Relaxed structures from a DFT study of C on Si's site next to a vacancy of N in Si3N4 (P63/m); on the N site with 3 Si at a mean 1.74 Å

They can include metastable forms, forms that only their symmetry keeps from distorting, and reference structures, such as a clean host or a free molecule. Many lattices were held, and may come from another functional. Learned potentials proposed many of the starting structures, and made any amorphous part.

A supercell with the defect (1 C, 95 N and 71 Si atoms, charge -2, net moment 1 μB), relaxed in HSE06:
167
Lattice="0 -13.173 0 11.4082 -6.5865 0 -3.8027 6.5865 11.6245" pbc="T T T"
N 8.633 -15.336 0.728
Si 5.384 -14.7 0.727
Si 10.048 -14.332 0.727
N 5.194 -12.974 0.731
N 1.385 -11.203 0.723
N 8.981 -11.218 0.73
Si -0.209 -10.508 0.715
Si 7.394 -10.499 0.731
N 0.027 -8.786 0.711
N 4.861 -8.773 0.737
Si 1.629 -8.107 0.706
Si 9.18 -8.113 0.725
Si 6.254 -7.697 0.7
N 1.415 -6.379 0.719
N 9.057 -6.384 0.734
N 5.187 -4.554 0.723
Si 3.603 -3.903 0.719
N 0.988 -2.151 0.72
N 3.785 -2.184 0.724
Si 2.409 -1.142 0.744
N 7.611 -8.801 0.761
N 10.392 -17.572 2.176
Si 7.818 -15.85 2.175
N 6.236 -15.134 2.179
N 2.387 -13.383 2.204
N 10.014 -13.378 2.181
Si 5.18 -12.024 2.182
Si 2.212 -11.661 2.186
Si 9.822 -11.65 2.181
N 3.804 -10.98 2.175
N 6.591 -11.015 2.185
Si 4.034 -9.264 2.167
N 10.028 -8.562 2.184
N 2.446 -8.546 2.172
N 6.192 -6.797 2.223
Si 1.387 -5.424 2.173
Si 8.992 -5.432 2.173
Si 6.01 -5.079 2.155
N 0.004 -4.386 2.179
N 2.782 -4.401 2.174
N 7.61 -4.392 2.176
Si 0.211 -2.663 2.191
N 8.626 -15.344 3.634
Si 5.391 -14.694 3.634
Si 10.031 -14.324 3.636
N 5.217 -12.969 3.635
N 1.375 -11.198 3.627
N 8.983 -11.201 3.635
Si -0.203 -10.495 3.629
Si 7.39 -10.499 3.636
N 0.007 -8.774 3.628
N 4.822 -8.777 3.64
Si 1.601 -8.098 3.624
Si 9.19 -8.108 3.634
Si 6.215 -7.741 3.645
N 1.414 -6.37 3.63
N 9.022 -6.38 3.632
N 5.178 -4.613 3.626
Si 3.596 -3.9 3.631
N 1.019 -2.166 3.64
N 3.805 -2.191 3.633
N 7.6 -8.784 3.653
Si 2.424 -1.133 3.714
Si 5.167 -12.021 5.089
Si 2.201 -11.702 5.089
N 3.792 -10.983 5.078
N 6.582 -11 5.088
Si 4.007 -9.276 5.085
N 2.431 -8.546 5.079
N -1.411 -6.781 5.088
N 6.183 -6.793 5.103
Si 1.385 -5.414 5.086
Si 8.985 -5.429 5.081
Si 6.002 -5.064 5.082
Si -1.58 -5.049 5.09
N 0.009 -4.363 5.096
N 2.788 -4.394 5.09
N 7.601 -4.392 5.086
Si 7.812 -2.675 5.086
Si 0.228 -2.627 5.11
N -1.385 -1.968 5.088
N 6.234 -1.969 5.084
N -1.031 2.19 5.076
N 2.391 -0.218 5.15
N 8.607 -15.337 6.545
N 5.243 -12.963 6.54
N 1.368 -11.157 6.507
N 8.973 -11.207 6.54
Si -0.207 -10.491 6.528
Si 7.388 -10.5 6.541
N -0.014 -8.772 6.533
N 4.814 -8.778 6.543
N 7.601 -8.782 6.549
Si 1.585 -8.115 6.531
Si 9.196 -8.106 6.544
Si -1.392 -7.736 6.542
Si 6.212 -7.748 6.546
N 1.393 -6.39 6.523
N 9.011 -6.379 6.537
N 5.171 -4.599 6.536
Si 3.585 -3.86 6.549
Si 5.386 -1.518 6.538
N 0.986 -2.112 6.568
N 3.805 -2.149 6.565
Si 2.408 -1.087 6.983
Si 2.223 1.341 7.896
Si 5.187 -12.024 7.994
N 3.795 -11.014 7.976
N 6.59 -10.995 7.999
Si 3.996 -9.298 7.992
N 2.427 -8.552 7.986
N -1.419 -6.802 8.003
N 6.197 -6.789 7.991
Si 1.368 -5.449 7.98
Si -1.602 -5.076 7.995
Si 6.009 -5.061 7.985
N 2.787 -4.468 7.976
N -0.015 -4.413 7.974
N 7.6 -4.381 7.993
Si 0.211 -2.695 7.981
Si 7.79 -2.656 8.002
N -1.381 -1.98 8
N 6.201 -1.973 8.006
Si -2.425 1.165 7.987
N -1.023 2.176 7.977
C 2.432 -1.729 8.847
N 0.006 -8.811 9.441
N 4.817 -8.755 9.433
Si 1.589 -8.116 9.44
Si 6.225 -7.744 9.442
N 1.389 -6.392 9.44
N -2.427 -4.613 9.449
N 5.178 -4.638 9.45
Si 3.576 -3.975 9.44
N 3.672 -2.261 9.379
N 1.158 -2.235 9.368
Si -2.2 -1.518 9.447
Si 5.265 -1.539 9.43
N -2.398 0.211 9.439
N 5.194 0.192 9.432
N 1.386 1.865 9.386
Si -0.164 2.625 9.423
Si 7.39 -10.502 9.456
N 7.611 -8.781 9.456
Si -1.374 -7.758 9.457
N -2.8 4.424 9.453
N 6.573 -11.012 10.896
N 3.803 -10.941 10.883
Si 4.015 -9.253 10.894
N 2.431 -8.538 10.896
N -1.396 -6.784 10.902
N 6.207 -6.797 10.899
Si 1.372 -5.442 10.899
Si 6.018 -5.073 10.902
Si -1.567 -5.049 10.896
N 2.797 -4.463 10.909
N 0.022 -4.364 10.88
N 7.606 -4.386 10.899
Si 7.777 -2.66 10.892
Si 0.326 -2.632 10.865
N 6.162 -2.004 10.872
N -1.308 -1.949 10.873
Si 5.129 1.139 10.893
Si -2.412 1.166 10.891
Si 2.227 1.451 10.888
N -1.005 2.173 10.886
N 2.517 -0.138 11.032
